Relaxed structures from a DFT study of the aqueous equilibrium [Co(C3H4N2)(H2O)5]²⁺ + C3H4N2 ⇌ [Co(C3H4N2)2(H2O)4]²⁺ + H2O; ligand, in any protonation state: pyrazole

They can include metastable forms and fragments. Learned potentials proposed many of the starting structures.

A dissolved species (6 C, 1 Co, 16 H, 4 N and 4 O atoms, charge +2, quartet), relaxed in B3LYP-D4 in a continuum of water:
31
pbc="F F F"
Co -0.748 -0.146 -0.53
C 3.026 0.795 -2.172
C 3.413 0.914 -0.841
C 2.244 0.652 -0.103
N 1.221 0.391 -0.927
N 1.716 0.48 -2.174
H 3.578 0.91 -3.103
H 4.401 1.158 -0.459
H 2.096 0.634 0.975
C -0.255 0.27 3.637
C -0.094 -1.112 3.621
C -0.267 -1.478 2.272
N -0.514 -0.395 1.525
N -0.502 0.651 2.368
H -0.214 0.998 4.445
H 0.117 -1.762 4.466
H -0.221 -2.461 1.81
O -0.437 -2.202 -0.999
O -1.209 1.949 -0.103
O -2.861 -0.518 -0.314
O -1.122 0.164 -2.65
H 1.092 0.333 -2.967
H -0.676 1.585 1.997
H -0.17 -2.387 -1.914
H -1.185 -2.794 -0.82
H -2.146 2.191 -0.182
H -0.725 2.6 -0.636
H -3.224 -1.227 -0.87
H -3.132 -0.736 0.592
H -1.702 -0.488 -3.074
H -1.502 1.03 -2.87

A dissolved species (6 C, 1 Co, 14 H, 4 N and 3 O atoms, charge +2, quartet), relaxed in B3LYP-D4 in a continuum of water:
28
pbc="F F F"
Co 0.481 -0.351 -0.276
C 0.633 2.666 -0.592
C 0.152 3.722 -1.38
C -0.691 3.119 -2.309
N -0.685 1.798 -2.051
N 0.116 1.499 -1.011
H 1.32 2.687 0.252
H 0.384 4.78 -1.289
H -1.285 3.526 -3.125
C -1.473 -2.441 2.766
C -0.445 -1.925 3.551
C 0.33 -1.156 2.669
N -0.192 -1.202 1.432
N -1.284 -1.984 1.515
H -2.312 -3.091 3.004
H -0.283 -2.084 4.614
H 1.231 -0.577 2.861
O 2.362 0.164 0.52
O -1.494 -1.034 -1.114
O 1.243 -1.698 -1.62
H -1.187 1.062 -2.544
H -1.834 -2.152 0.673
H 2.869 -0.561 0.922
H 2.975 0.604 -0.091
H -1.525 -1.374 -2.022
H -2.276 -0.466 -1.023
H 2.147 -1.545 -1.943
H 0.722 -1.987 -2.387

A dissolved species (6 C, 1 Co, 16 H, 4 N and 4 O atoms, charge +2, quartet), relaxed in B3LYP-D4 in a continuum of water:
31
pbc="F F F"
Co -0.261 0.832 0.276
C -0.904 -1.27 -3.319
C 0.216 -0.578 -3.767
C 0.585 0.245 -2.686
N -0.252 0.065 -1.657
N -1.144 -0.855 -2.059
H -1.539 -2.013 -3.797
H 0.697 -0.658 -4.738
H 1.41 0.95 -2.602
C 1.76 -1.892 2.789
C 1.738 -2.716 1.669
C 1.053 -1.973 0.689
N 0.687 -0.782 1.181
N 1.126 -0.752 2.45
H 2.173 -2.031 3.786
H 2.158 -3.714 1.575
H 0.815 -2.238 -0.339
O -0.402 1.698 2.272
O -2.182 -0.172 0.552
O -1.33 2.557 -0.462
O 1.54 1.946 0.051
H -1.706 3.14 0.217
H -2.274 -0.67 1.381
H -0.191 2.644 2.337
H -1.885 -1.139 -1.418
H 0.936 0.072 3.021
H 2.014 2.142 0.876
H -2.966 0.399 0.502
H 1.45 2.797 -0.407
H -1.264 1.595 2.706
H -2.057 2.372 -1.078

A dissolved species (6 C, 1 Co, 16 H, 4 N and 4 O atoms, charge +2, quartet), relaxed in B3LYP-D4 in a continuum of water:
31
pbc="F F F"
Co 0.009 0.024 0.037
C 0.248 2.815 -3.126
C 0.178 1.692 -3.944
C 0.107 0.604 -3.055
N 0.131 1.035 -1.787
N 0.215 2.375 -1.853
H 0.319 3.877 -3.352
H 0.179 1.666 -5.031
H 0.037 -0.46 -3.27
C -0.234 -2.763 3.197
C -0.172 -1.638 4.014
C -0.099 -0.551 3.124
N -0.115 -0.985 1.857
N -0.195 -2.325 1.923
H -0.303 -3.824 3.424
H -0.179 -1.611 5.101
H -0.033 0.514 3.336
O -0.44 -1.903 -0.883
O -2.065 0.561 0.239
O 0.471 1.95 0.946
O 2.098 -0.459 -0.105
H 0.144 -2.151 -1.618
H -0.099 2.197 1.692
H 2.333 -1.39 0.039
H -2.447 1.039 -0.515
H -1.342 -1.989 -1.232
H -0.239 -2.859 1.055
H 2.531 -0.206 -0.937
H 0.265 2.908 -0.984
H -2.681 -0.166 0.426
H 1.379 2.024 1.283

A dissolved species with 12 outer waters (6 C, 1 Co, 40 H, 4 N and 16 O atoms, charge +2, quartet), relaxed in B3LYP-D4 in a continuum of water:
67
pbc="F F F"
Co 0.057 -0.188 -0.442
C -0.18 -2.305 -4.093
C 0.63 -1.291 -4.594
C 0.863 -0.441 -3.494
N 0.239 -0.907 -2.407
N -0.381 -2.035 -2.788
H -0.619 -3.183 -4.561
H 1.001 -1.183 -5.61
H 1.444 0.476 -3.438
C 2.507 -2.502 2.104
C 2.853 -3.198 0.949
C 2.067 -2.619 -0.067
N 1.303 -1.644 0.436
N 1.582 -1.59 1.747
H 2.846 -2.589 3.134
H 3.569 -4.011 0.857
H 2.021 -2.856 -1.128
O -0.188 0.575 1.557
O -1.602 -1.525 -0.256
O -1.179 1.428 -1.209
O 1.728 1.119 -0.689
H -1.942 1.592 -0.602
H -1.768 -1.883 0.648
H 0.18 1.469 1.763
H -0.953 -2.533 -2.106
H 1.109 -0.877 2.305
H 2.522 0.887 -0.141
H -2.473 -1.232 -0.614
H 1.548 2.049 -0.482
H -1.077 0.526 1.978
H -1.601 1.153 -2.063
O 0.152 3.748 -1.979
H -0.354 2.953 -1.686
H -0.515 4.441 -2.099
O 4.481 3.17 -0.36
H 4.742 3.056 -1.286
H 4.401 2.257 -0.004
O -3.826 -4.472 2.555
H -4.72 -4.165 2.777
H -3.94 -4.983 1.738
O 1.94 4.224 0.068
H 2.834 3.896 -0.189
H 1.354 4.139 -0.722
O 2.999 1.319 3.241
H 2.559 0.585 3.697
H 2.266 1.911 2.941
O -2.684 0.188 2.628
H -2.57 -0.796 2.612
H -2.874 0.431 3.546
O 3.931 0.672 0.792
H 3.645 0.814 1.733
H 4.334 -0.208 0.756
O -2.588 0.638 -3.413
H -2.148 -0.003 -3.992
H -3.174 0.107 -2.827
O -3.418 1.551 0.381
H -3.242 1.119 1.252
H -3.951 2.339 0.566
O -2.053 -2.424 2.278
H -1.244 -2.685 2.746
H -2.69 -3.176 2.386
O 1.015 2.915 2.206
H 0.56 3.549 2.78
H 1.348 3.435 1.421
O -3.929 -0.523 -1.307
H -3.957 0.258 -0.702
H -4.789 -0.963 -1.228
